Relaxed structures from a DFT study of Si on C's site near the interface of SiO2 on the polar faces of 4H-SiC

They can include metastable forms and reference structures, such as a clean host or a free molecule. Learned potentials proposed many of the starting structures, and made any amorphous part.

A periodic cell (C90H8O63Si121, charge +2), relaxed in HSE06:
282
Lattice="11.0972 0 0 -0.4268 11.089 0 -0.8096 0.6209 25.9901" pbc="T T T"
C 4.066 4.654 0.504
C 3.178 7.649 0.631
C 7.975 1.067 0.745
C 4.943 1.657 0.664
C 0.979 5.322 0.731
C 6.166 6.885 0.705
C 8.286 9.053 0.712
C 10.862 0.139 0.779
C 1.898 2.406 0.775
C 10.024 3.074 0.803
C 7.045 3.914 0.785
C 9.197 6.092 0.818
C 0.197 8.315 0.815
C 5.316 9.842 0.796
C 2.329 10.586 0.773
Si 3.639 2.923 1.24
Si 2.763 5.876 1.169
Si 5.746 5.152 1.287
Si 4.887 8.109 1.331
Si 1.91 8.844 1.348
Si 7.048 10.35 1.277
Si 1.472 0.687 1.388
Si 6.609 2.2 1.355
Si 0.619 3.603 1.392
Si 8.75 4.344 1.396
Si -0.212 6.61 1.441
Si 7.865 7.344 1.351
Si 9.995 9.524 1.381
Si 4.046 11.068 1.37
Si 9.647 1.389 1.508
C 2.771 5.872 3.129
C 6.616 2.18 3.246
C 3.641 2.927 3.172
C 5.747 5.14 3.196
C 7.896 7.347 3.239
C 4.898 8.1 3.222
C 1.928 8.834 3.241
C 7.056 10.34 3.2
C 1.491 0.696 3.272
C 9.625 1.416 3.345
C 0.64 3.637 3.274
C 8.757 4.386 3.271
C -0.198 6.601 3.298
C 10.022 9.549 3.267
C 4.056 11.064 3.254
Si 5.332 3.418 3.837
Si 2.364 4.157 3.817
Si 7.458 5.623 3.848
Si 4.47 6.37 3.816
Si 1.522 7.102 3.848
Si 6.614 8.6 3.829
Si 6.194 0.457 3.858
Si 3.208 1.209 3.855
Si 0.235 1.924 3.921
Si 8.322 2.662 3.887
Si 10.468 4.874 3.889
Si 9.604 7.832 3.885
Si 3.63 9.335 3.862
Si 0.642 10.054 3.878
Si 8.75 10.778 3.897
C 5.343 3.416 5.745
C 2.374 4.162 5.736
C 7.472 5.629 5.746
C 4.483 6.376 5.729
C 6.62 8.597 5.736
C 6.202 0.45 5.761
C 3.216 1.207 5.769
C 0.235 1.929 5.803
C 8.331 2.665 5.773
C 10.475 4.884 5.773
C 1.526 7.109 5.752
C 9.616 7.84 5.774
C 3.639 9.338 5.768
C 0.655 10.063 5.781
C 8.757 10.786 5.784
Si 5.761 5.148 6.349
Si 1.515 0.701 6.396
Si 9.613 1.427 6.375
Si 6.62 2.175 6.358
Si 3.643 2.933 6.372
Si 0.673 3.664 6.371
Si 8.761 4.397 6.359
Si 2.795 5.88 6.375
Si -0.183 6.614 6.362
Si 7.896 7.36 6.35
Si 4.918 8.097 6.357
Si 1.94 8.833 6.382
Si 10.045 9.563 6.391
Si 7.05 10.307 6.38
Si 4.07 11.06 6.377
C 8.773 4.399 8.245
C 5.764 5.154 8.242
C -0.169 6.624 8.246
C 7.9 7.371 8.235
C 1.521 0.71 8.305
C 9.619 1.427 8.256
C 6.627 2.171 8.252
C 3.648 2.933 8.284
C 0.684 3.667 8.257
C 2.797 5.884 8.283
C 4.925 8.097 8.268
C 1.951 8.838 8.292
C 10.059 9.574 8.285
C 7.061 10.314 8.286
C 4.079 11.061 8.311
Si 10.079 3.145 8.834
Si 7.038 3.908 8.815
Si 9.206 6.157 8.808
Si -0.196 0.215 8.906
Si 7.918 0.957 8.89
Si 4.929 1.72 8.89
Si 1.947 2.446 8.918
Si 4.074 4.657 8.91
Si 1.09 5.386 8.901
Si 6.208 6.868 8.883
Si 3.228 7.603 8.914
Si 0.242 8.339 8.9
Si 8.352 9.077 8.888
Si 5.367 9.804 8.884
Si 2.362 10.56 8.9
C 10.09 3.132 10.699
C 7.034 3.904 10.67
C 9.21 6.169 10.658
C 7.921 0.96 10.807
C 1.949 2.46 10.833
C 4.081 4.659 10.825
C 1.089 5.382 10.816
C 6.211 6.874 10.791
C 3.238 7.608 10.831
C 0.258 8.341 10.8
C 8.367 9.078 10.79
C 5.38 9.804 10.84
C -0.612 11.317 10.809
C 4.936 1.734 10.867
C 2.378 10.573 10.862
Si 8.785 4.407 11.072
Si 4.115 11.071 11.163
Si 1.511 0.751 11.438
Si 9.629 1.467 11.431
Si 6.68 2.234 11.406
Si 0.631 3.665 11.448
Si 5.816 5.134 11.383
Si -0.215 6.604 11.383
Si 7.934 7.335 11.377
Si 10.085 9.584 11.401
Si 7.113 10.308 11.399
Si 3.621 2.972 11.503
Si 2.794 5.884 11.45
Si 4.933 8.07 11.486
Si 1.955 8.819 11.455
C 8.793 4.403 12.796
C 1.476 0.765 13.302
C 5.875 5.093 13.268
C -0.259 6.568 13.281
C 7.954 7.305 13.273
C 1.915 8.806 13.338
C 10.12 9.594 13.282
C 7.169 10.262 13.294
C 9.579 1.485 13.396
C 6.716 2.283 13.352
C 0.575 3.663 13.404
C 2.799 5.918 13.355
C 4.971 8.007 13.436
C 3.595 3.062 13.457
Si 6.539 0.544 13.804
Si 10.232 4.849 13.836
Si 7.688 5.478 13.788
Si 9.647 7.853 13.847
Si 8.432 2.966 13.855
Si 4.591 6.254 13.933
Si 1.411 7.08 13.917
Si 0.707 10.11 13.928
Si 8.848 10.786 13.935
Si 0.167 1.926 14.003
Si 5.384 3.456 13.97
Si 2.232 4.289 14.036
Si 6.713 8.518 13.961
Si 2.958 1.492 14.171
Si 3.527 8.869 14.272
Si 4.068 11.015 14.3
C 8.77 4.456 15.124
O 5.838 0.405 15.431
H 1.235 7.088 15.366
O 9.578 7.968 15.475
O 5.541 3.59 15.6
O 1.919 4.506 15.637
O 4.747 6.082 15.559
O 7.018 8.586 15.582
O 0.824 10.32 15.558
O 8.767 10.517 15.561
O 0.169 1.617 15.658
O 2.638 1.555 15.786
O 3.216 8.462 15.801
Si 8.516 9.003 16.14
H 8.752 4.482 16.209
Si 1.372 0.674 16.328
Si 5.124 4.849 16.548
H 10.205 1.712 17.019
Si 6.074 0.624 17.136
Si 2.292 4.966 17.152
O 7.357 1.567 17.25
O 2.226 6.563 17.341
Si 2.916 8.013 17.331
O 3.802 4.442 17.376
O 4.767 1.368 17.694
O 6.173 5.258 17.687
O 8.734 8.912 17.705
O 5.812 10.217 17.697
O 9.896 1.483 17.905
O 1.128 11.482 17.892
O 4.373 7.968 18.008
O 1.955 9.039 18.107
O 1.401 4.29 18.303
Si 8.478 2.061 18.353
O 8.539 3.687 18.425
O 8.875 6.396 18.658
Si 5.473 8.932 18.671
Si 8.357 7.912 18.926
O 6.745 8.011 18.996
Si 1.398 10.282 18.99
Si 4.509 2.121 19.136
O 2.966 2.484 19.35
O 5.472 3.372 19.334
Si 5.824 4.946 19.281
Si 8.629 4.976 19.425
Si 1.815 3.548 19.698
O -0.011 10.003 19.69
O 8.065 1.379 19.75
H 4.751 5.782 19.808
O 4.879 9.505 20.034
O 7.182 5.143 20.133
O 4.985 1.054 20.226
O 2.488 10.592 20.165
O 0.495 2.817 20.266
O 9.019 8.493 20.261
O 9.776 4.721 20.517
Si 4.031 10.699 20.693
O 2.343 4.584 20.849
Si 10.014 9.628 20.838
Si 8.579 1.102 21.262
Si -0.573 3.504 21.289
O 9.129 10.899 21.292
O 9.438 2.401 21.716
O 1.036 6.666 21.757
O -0.277 8.989 22.082
O 7.264 0.896 22.184
Si 1.595 5.196 22.165
O 4.45 10.657 22.247
O 0.33 4.189 22.466
Si 0.199 7.617 22.767
Si 5.572 11.498 23.084
O 9.977 6.779 23.222
O 2.5 5.426 23.489
O 5.197 1.553 23.853
O 1.173 7.92 24.029
O 8.82 4.48 24.134
O 9.766 2.06 24.334
O 4.165 3.716 24.251
O 5.047 6.027 24.302
O 3.947 8.232 24.281
O 6.691 8.255 24.3
O 2.371 10.144 24.346
O 6.147 10.643 24.311
O 2.615 1.623 24.395
O 8.703 10.412 24.353
O -0.002 11.269 24.352
Si 9.593 5.885 24.499
Si 3.669 5.18 24.595
Si 4.077 2.223 24.771
Si 5.319 7.539 24.824
Si 2.447 8.591 24.767
Si 7.319 9.687 24.846
Si 1.497 11.352 24.919
Si 9.633 11.656 24.903
Si 8.8 3.14 25.069
O -0.091 5.679 25.314
O 7.456 2.156 25.36
O 8.572 6.789 25.379
H 1.008 3.035 25.671
H 6.266 4.52 25.68
H -0.63 8.891 25.71
H 4.476 10.476 25.694

A periodic cell (C90H8O63Si121, charge +1, net moment 1 μB), relaxed in HSE06:
282
Lattice="11.0972 0 0 -0.4268 11.089 0 -0.8096 0.6209 25.9901" pbc="T T T"
C 4.061 4.64 0.502
C 3.171 7.629 0.629
C 7.966 1.049 0.733
C 4.932 1.641 0.655
C 0.972 5.304 0.724
C 6.159 6.868 0.702
C 8.277 9.033 0.708
C 10.853 0.115 0.775
C 1.888 2.386 0.763
C 10.015 3.056 0.796
C 7.035 3.894 0.777
C 9.187 6.071 0.807
C 0.186 8.293 0.806
C 5.306 9.823 0.785
C 2.32 10.564 0.763
Si 3.628 2.905 1.233
Si 2.754 5.857 1.166
Si 6.599 2.18 1.348
Si 5.739 5.134 1.287
Si 7.857 7.324 1.347
Si 4.878 8.091 1.329
Si 1.898 8.823 1.341
Si 7.036 10.331 1.268
Si 1.462 0.666 1.381
Si 0.609 3.583 1.385
Si 8.739 4.324 1.39
Si -0.223 6.588 1.434
Si 9.985 9.502 1.379
Si 4.035 11.048 1.361
Si 9.635 1.368 1.499
C 2.754 5.849 3.118
C 6.599 2.157 3.234
C 3.623 2.906 3.16
C 5.732 5.117 3.189
C 7.88 7.324 3.23
C 4.882 8.077 3.213
C 1.909 8.811 3.229
C 7.039 10.318 3.188
C 4.039 11.042 3.239
C 1.473 0.674 3.26
C 9.607 1.393 3.332
C 0.623 3.615 3.262
C 8.739 4.363 3.261
C -0.217 6.577 3.287
C 10.004 9.525 3.258
Si 6.176 0.435 3.85
Si 3.19 1.186 3.846
Si 5.314 3.394 3.831
Si 2.345 4.133 3.811
Si 7.441 5.6 3.844
Si 4.452 6.346 3.81
Si 1.502 7.077 3.839
Si 6.597 8.577 3.822
Si 0.215 1.902 3.912
Si 8.304 2.639 3.88
Si 10.449 4.85 3.883
Si 9.586 7.809 3.88
Si 3.611 9.313 3.853
Si 0.623 10.032 3.871
Si 8.732 10.756 3.889
C 6.177 0.424 5.743
C 5.319 3.389 5.732
C 2.348 4.135 5.722
C 7.447 5.603 5.738
C 4.458 6.348 5.714
C 1.5 7.08 5.736
C 6.596 8.572 5.723
C 3.614 9.311 5.749
C 3.191 1.181 5.75
C 0.207 1.906 5.786
C 8.305 2.64 5.76
C 10.449 4.858 5.763
C 9.591 7.815 5.764
C 0.629 10.037 5.766
C 8.733 10.762 5.769
Si 5.735 5.119 6.342
Si 7.87 7.336 6.346
Si 4.891 8.07 6.346
Si 1.487 0.678 6.383
Si 9.587 1.403 6.368
Si 6.594 2.147 6.352
Si 3.617 2.905 6.364
Si 0.646 3.638 6.365
Si 8.734 4.37 6.356
Si 2.768 5.852 6.365
Si -0.209 6.587 6.355
Si 1.914 8.803 6.368
Si 10.019 9.54 6.384
Si 7.026 10.284 6.371
Si 4.044 11.034 6.37
C 9.586 1.401 8.246
C 6.595 2.14 8.236
C 0.652 3.639 8.247
C 8.74 4.369 8.238
C 5.734 5.122 8.23
C -0.203 6.593 8.235
C 7.869 7.345 8.225
C 4.894 8.065 8.242
C 1.484 0.686 8.275
C 3.617 2.903 8.264
C 2.765 5.854 8.269
C 1.914 8.803 8.26
C 10.023 9.547 8.274
C 7.031 10.289 8.263
C 4.044 11.03 8.277
Si 10.048 3.117 8.83
Si 7.002 3.871 8.812
Si 9.171 6.128 8.804
Si 7.882 0.927 8.885
Si 4.894 1.682 8.891
Si 1.918 2.414 8.904
Si 4.041 4.624 8.898
Si 1.059 5.357 8.894
Si 6.173 6.84 8.87
Si 3.197 7.577 8.896
Si 0.208 8.31 8.884
Si 8.311 9.056 8.883
Si 5.332 9.777 8.872
Si 2.324 10.528 8.875
Si -0.654 11.278 8.893
C 10.058 3.105 10.695
C 6.996 3.861 10.667
C 9.169 6.137 10.653
C 7.884 0.931 10.802
C 4.895 1.694 10.817
C 1.916 2.428 10.819
C 4.045 4.629 10.81
C 1.055 5.354 10.808
C 6.175 6.839 10.774
C 3.2 7.58 10.809
C 0.206 8.306 10.78
C 8.315 9.058 10.787
C 5.344 9.766 10.771
C 2.308 10.529 10.768
C -0.654 11.29 10.795
Si 8.743 4.372 11.067
Si 4.049 11.012 11.264
Si 1.485 0.703 11.404
Si 9.591 1.438 11.426
Si 6.622 2.18 11.409
Si 0.605 3.634 11.441
Si 5.782 5.101 11.37
Si 2.765 5.859 11.437
Si -0.255 6.573 11.376
Si 7.891 7.312 11.369
Si 1.906 8.8 11.414
Si 10.036 9.555 11.382
Si 7.038 10.289 11.402
Si 3.603 2.929 11.478
Si 4.904 8.055 11.454
C 8.755 4.372 12.791
C 1.456 0.724 13.28
C 5.841 5.07 13.254
C 2.771 5.894 13.343
C -0.299 6.535 13.278
C 7.911 7.285 13.269
C 1.848 8.762 13.302
C 10.058 9.567 13.261
C 7.067 10.265 13.309
C 9.56 1.462 13.405
C 6.671 2.239 13.36
C 3.57 3.044 13.45
C 0.553 3.641 13.403
C 4.938 7.979 13.415
Si 3.978 10.945 13.518
Si 10.197 4.818 13.829
Si 7.651 5.455 13.777
Si 9.604 7.825 13.838
Si 8.393 2.938 13.856
Si 4.565 6.24 13.918
Si 1.379 7.053 13.895
Si 0.657 10.073 13.905
Si 8.793 10.769 13.925
Si 0.169 1.9 14
Si 5.361 3.437 13.963
Si 2.217 4.265 14.031
Si 6.668 8.508 13.966
Si 6.512 0.56 14.059
Si 3.002 1.433 14.118
Si 3.495 8.908 14.189
C 8.734 4.433 15.119
H 1.238 7.086 15.349
O 9.545 7.947 15.468
O 0.754 10.265 15.54
O 6.24 0.474 15.633
O 5.534 3.596 15.59
O 1.944 4.495 15.646
O 4.75 6.091 15.55
O 6.993 8.565 15.59
O 8.752 10.502 15.55
O 2.764 1.36 15.732
O 0.259 1.626 15.658
O 3.226 8.642 15.761
Si 8.491 8.993 16.133
H 8.717 4.463 16.204
Si 1.425 0.611 16.289
Si 5.151 4.859 16.536
H 10.318 1.775 17.093
Si 2.344 5.024 17.133
Si 6.231 0.733 17.232
O 2.341 6.63 17.262
Si 2.987 8.107 17.274
O 7.442 1.763 17.429
O 3.837 4.469 17.386
O 4.867 1.447 17.737
O 6.221 5.247 17.67
O 8.736 8.935 17.698
O 4.459 8.108 17.918
O 5.982 10.353 17.889
O 1.165 11.47 17.866
O 10.011 1.55 17.98
O 2 9.048 18.134
O 1.449 4.405 18.319
Si 8.617 2.166 18.457
O 8.72 3.788 18.527
O 8.946 6.485 18.748
Si 5.529 9.018 18.704
O 6.762 8.042 19.046
Si 8.374 7.988 18.96
Si 1.436 10.303 18.992
Si 4.541 2.179 19.161
O 2.98 2.53 19.343
Si 5.859 5.006 19.275
O 5.462 3.453 19.429
Si 8.694 5.073 19.516
Si 1.852 3.622 19.694
O 0.029 10.037 19.709
O 8.189 1.471 19.844
H 4.805 5.895 19.75
O 7.208 5.208 20.143
O 4.853 9.506 20.067
O 2.504 10.643 20.179
O 4.995 1.103 20.262
O 0.506 2.936 20.265
O 9.003 8.625 20.284
O 9.789 4.837 20.668
Si 4.048 10.739 20.707
O 2.402 4.635 20.861
Si 10.057 9.696 20.868
Si 8.664 1.172 21.35
Si -0.526 3.588 21.347
O 9.233 10.985 21.383
O 9.512 2.477 21.805
O 1.053 6.697 21.754
O -0.258 9.003 22.098
O 7.327 0.939 22.241
Si 1.653 5.247 22.172
O 4.49 10.693 22.259
O 0.415 4.226 22.518
Si 0.198 7.622 22.771
Si 5.608 11.529 23.099
O 9.975 6.777 23.216
O 2.55 5.511 23.49
O 5.223 1.579 23.867
O 1.154 7.909 24.048
O 8.831 4.46 24.121
O 4.106 3.705 24.232
O 9.772 2.037 24.347
O 5.083 5.997 24.318
O 3.939 8.188 24.278
O 6.683 8.25 24.292
O 2.377 10.116 24.34
O 6.153 10.648 24.322
O -0.002 11.243 24.347
O 2.621 1.585 24.377
O 8.705 10.388 24.353
Si 9.592 5.872 24.488
Si 3.683 5.183 24.604
Si 4.067 2.214 24.766
Si 5.323 7.519 24.825
Si 2.444 8.564 24.77
Si 7.316 9.675 24.847
Si 1.498 11.323 24.911
Si 9.634 11.63 24.905
Si 8.801 3.124 25.065
O 7.454 2.143 25.349
O -0.096 5.666 25.305
O 8.558 6.765 25.366
H 0.997 3.015 25.659
H 6.258 4.503 25.673
H -0.644 8.87 25.701
H 4.464 10.454 25.683

A periodic cell (C90H8O63Si121), relaxed in HSE06:
282
Lattice="11.0972 0 0 -0.4268 11.089 0 -0.8096 0.6209 25.9901" pbc="T T T"
C 4.061 4.637 0.501
C 3.171 7.625 0.627
C 7.965 1.046 0.731
C 4.931 1.638 0.653
C 0.972 5.3 0.723
C 6.158 6.865 0.702
C 8.275 9.03 0.706
C 10.853 0.11 0.776
C 1.887 2.382 0.761
C 10.015 3.053 0.796
C 7.034 3.89 0.776
C 9.186 6.067 0.803
C 0.184 8.289 0.803
C 5.305 9.819 0.782
C 2.32 10.56 0.761
Si 3.626 2.901 1.234
Si 2.753 5.853 1.169
Si 6.598 2.176 1.348
Si 5.738 5.131 1.29
Si 7.856 7.321 1.348
Si 4.877 8.088 1.33
Si 1.897 8.819 1.342
Si 7.035 10.327 1.27
Si 1.462 0.662 1.382
Si 0.608 3.58 1.386
Si 8.738 4.32 1.39
Si -0.224 6.584 1.433
Si 9.983 9.498 1.38
Si 4.034 11.044 1.362
Si 9.634 1.364 1.5
C 2.752 5.845 3.116
C 6.596 2.153 3.231
C 3.621 2.902 3.157
C 5.729 5.113 3.187
C 7.878 7.32 3.227
C 4.879 8.074 3.21
C 1.907 8.806 3.226
C 7.036 10.315 3.185
C 4.036 11.038 3.236
C 1.471 0.67 3.257
C 9.604 1.389 3.33
C 0.621 3.611 3.26
C 8.736 4.359 3.258
C -0.22 6.573 3.284
C 10.001 9.521 3.256
Si 3.187 1.182 3.849
Si 5.311 3.39 3.833
Si 2.342 4.129 3.813
Si 7.438 5.596 3.846
Si 4.449 6.342 3.812
Si 1.499 7.073 3.841
Si 6.594 8.573 3.825
Si 6.173 0.43 3.852
Si 0.212 1.898 3.913
Si 8.3 2.635 3.881
Si 10.446 4.846 3.884
Si 9.583 7.805 3.881
Si 3.608 9.309 3.856
Si 0.621 10.027 3.872
Si 8.728 10.752 3.891
C 6.172 0.419 5.741
C 3.186 1.177 5.747
C 5.314 3.384 5.729
C 2.344 4.131 5.72
C 7.443 5.599 5.734
C 4.454 6.345 5.712
C 1.495 7.075 5.732
C 6.592 8.568 5.72
C 3.61 9.307 5.746
C 0.202 1.902 5.782
C 8.3 2.635 5.757
C 10.444 4.853 5.759
C 9.586 7.81 5.76
C 0.624 10.033 5.762
C 8.728 10.757 5.766
Si 5.73 5.115 6.345
Si 7.865 7.332 6.348
Si 1.482 0.674 6.386
Si 9.581 1.399 6.371
Si 6.589 2.142 6.357
Si 3.612 2.899 6.369
Si 0.642 3.633 6.367
Si 8.729 4.365 6.358
Si 2.764 5.848 6.368
Si -0.213 6.582 6.356
Si 4.886 8.067 6.351
Si 1.909 8.799 6.371
Si 10.014 9.535 6.386
Si 7.02 10.28 6.377
Si 4.039 11.029 6.377
C 9.578 1.397 8.241
C 6.586 2.134 8.233
C 0.646 3.635 8.242
C 8.734 4.364 8.232
C 5.728 5.118 8.226
C -0.209 6.588 8.229
C 7.863 7.34 8.22
C 4.888 8.063 8.241
C 1.476 0.681 8.269
C 3.611 2.898 8.261
C 2.76 5.85 8.264
C 1.908 8.798 8.255
C 10.017 9.541 8.267
C 7.023 10.284 8.261
C 4.036 11.026 8.274
Si 10.041 3.112 8.831
Si 6.995 3.865 8.815
Si 9.165 6.123 8.804
Si 7.874 0.922 8.892
Si 4.887 1.673 8.903
Si 1.911 2.409 8.907
Si 4.035 4.619 8.9
Si 1.054 5.352 8.895
Si 6.167 6.836 8.873
Si 3.191 7.574 8.899
Si 0.202 8.306 8.884
Si 8.304 9.052 8.887
Si 5.323 9.777 8.887
Si 2.316 10.525 8.882
Si -0.663 11.273 8.893
C 9.164 6.132 10.647
C 10.051 3.1 10.69
C 6.988 3.855 10.663
C 7.875 0.927 10.798
C 4.884 1.686 10.816
C 1.907 2.422 10.813
C 4.039 4.625 10.803
C 1.051 5.348 10.803
C 6.17 6.834 10.77
C 3.195 7.577 10.805
C 0.201 8.298 10.772
C 8.309 9.052 10.78
C 5.333 9.769 10.779
C 2.295 10.525 10.759
C -0.668 11.284 10.785
Si 8.735 4.367 11.067
Si 4.021 11.006 11.314
Si 1.467 0.696 11.404
Si 9.579 1.432 11.429
Si 6.612 2.171 11.425
Si 0.598 3.629 11.443
Si 5.776 5.095 11.37
Si 2.761 5.856 11.437
Si -0.259 6.567 11.375
Si 7.886 7.308 11.369
Si 1.899 8.799 11.413
Si 10.03 9.548 11.382
Si 7.035 10.285 11.421
Si 3.596 2.922 11.479
Si 4.901 8.057 11.457
C 8.753 4.369 12.787
C 1.41 0.73 13.269
C 5.833 5.062 13.25
C 2.769 5.889 13.339
C -0.301 6.528 13.271
C 7.908 7.279 13.265
C 1.844 8.752 13.294
C 10.069 9.557 13.253
C 7.113 10.262 13.307
C 9.546 1.463 13.395
C 6.676 2.231 13.356
C 3.557 3.031 13.436
C 0.547 3.638 13.401
C 4.939 7.982 13.408
Si 4.023 10.973 13.557
Si 8.372 2.926 13.84
Si 10.19 4.811 13.824
Si 7.645 5.448 13.77
Si 9.605 7.82 13.829
Si 5.356 3.41 13.944
Si 4.564 6.244 13.91
Si 1.377 7.052 13.887
Si 0.656 10.069 13.888
Si 8.795 10.757 13.908
Si 0.146 1.891 13.983
Si 2.219 4.253 14.021
Si 6.676 8.525 13.953
Si 6.465 0.517 14.054
Si 2.975 1.391 14.07
Si 3.49 8.936 14.159
C 8.727 4.425 15.109
H 1.232 7.08 15.342
O 4.752 6.091 15.545
O 9.547 7.931 15.461
O 0.756 10.261 15.527
O 8.792 10.493 15.54
O 0.233 1.618 15.649
O 5.521 3.585 15.576
O 1.956 4.497 15.641
O 7.001 8.569 15.584
O 6.441 0.52 15.668
O 2.741 1.371 15.7
O 3.222 8.64 15.737
Si 8.503 8.995 16.116
H 8.708 4.457 16.195
Si 1.418 0.615 16.262
Si 5.157 4.85 16.516
H 10.288 1.726 17.054
Si 2.359 5.034 17.12
Si 6.267 0.773 17.232
Si 2.998 8.122 17.249
O 2.362 6.639 17.263
O 3.849 4.476 17.388
O 7.401 1.865 17.532
O 6.238 5.232 17.649
O 4.863 1.451 17.709
O 8.749 8.938 17.686
O 1.161 11.475 17.847
O 4.472 8.148 17.896
O 6.008 10.398 17.924
O 9.997 1.534 17.956
O 2.008 9.052 18.125
O 1.462 4.424 18.314
Si 8.645 2.196 18.482
O 8.803 3.813 18.563
Si 5.541 9.047 18.694
O 8.965 6.513 18.784
Si 8.379 8.015 18.955
O 6.768 8.059 19.041
Si 1.444 10.314 18.969
Si 4.54 2.184 19.13
Si 5.867 5.007 19.249
O 2.976 2.53 19.337
O 5.445 3.464 19.428
Si 8.713 5.097 19.541
Si 1.859 3.634 19.681
H 4.826 5.916 19.718
O 0.044 10.05 19.711
O 8.245 1.496 19.876
O 7.211 5.204 20.131
O 4.857 9.506 20.069
O 5.006 1.113 20.236
O 2.513 10.658 20.16
O 0.502 2.97 20.261
O 8.993 8.672 20.282
O 9.784 4.872 20.723
Si 4.058 10.752 20.686
O 2.417 4.639 20.857
Si 10.072 9.715 20.867
Si 8.699 1.189 21.378
Si -0.515 3.612 21.361
O 9.272 11.005 21.418
O 9.539 2.496 21.842
O 1.063 6.7 21.75
O -0.251 9 22.091
Si 1.673 5.254 22.167
O 4.497 10.72 22.244
O 7.351 0.952 22.258
O 0.441 4.234 22.53
Si 0.203 7.621 22.765
Si 5.617 11.539 23.093
O 9.981 6.776 23.214
O 2.569 5.527 23.484
O 5.233 1.584 23.872
O 1.155 7.906 24.047
O 8.837 4.456 24.121
O 4.097 3.701 24.229
O 5.092 5.99 24.322
O 3.939 8.179 24.277
O 6.683 8.246 24.293
O 2.38 10.11 24.34
O 6.151 10.642 24.311
O -0.001 11.237 24.348
O 2.626 1.576 24.373
O 9.779 2.034 24.356
O 8.704 10.386 24.354
Si 9.598 5.87 24.486
Si 3.688 5.182 24.606
Si 4.069 2.21 24.766
Si 5.325 7.515 24.827
Si 2.445 8.558 24.77
Si 7.313 9.674 24.846
Si 1.5 11.316 24.911
Si 9.637 11.625 24.909
Si 8.804 3.121 25.067
O 7.457 2.14 25.347
O -0.092 5.663 25.304
O 8.56 6.76 25.362
H 0.995 3.011 25.657
H 6.257 4.5 25.672
H -0.646 8.866 25.699
H 4.464 10.45 25.681
